Relaxed structures: Fm-3m Co(111) on Fm-3m Mg2Ge(111)

3 cells of Co(111) on 1 of Mg2Ge(111), with [11-2] along [10-1]; the film is strained by +4.6% and +4.6% in the plane and −5.0% along its normal. The learned potential PET-MAD placed the film on the substrate, for up to three pairs of terminations. DFT then relaxed up to 6 Å on each side of the interface, with the rest of the substrate held and the rest of the film rigid, and the same atoms of each slab alone.

The strained slab of Fm-3m Co(111) alone (Co18), relaxed in r2SCAN+rVV10:
18
Lattice="4.4848 0 0 -2.2424 3.884 0 0 0 23.04" pbc="T T F"
Co 0.739 1.286 6.658
Co 2.981 2.581 6.658
Co 0.739 3.876 6.658
Co 2.236 1.29 8.529
Co -0.007 2.585 8.529
Co 2.236 3.88 8.529
Co 3.732 1.293 10.52
Co 1.49 2.587 10.52
Co -0.753 3.882 10.52
Co 2.986 0 12.48
Co 0.743 1.295 12.48
Co 2.986 2.59 12.48
Co 4.481 0 14.401
Co 2.238 1.295 14.401
Co -0.004 2.59 14.401
Co 1.491 0 16.322
Co 3.733 1.295 16.322
Co 1.491 2.59 16.322
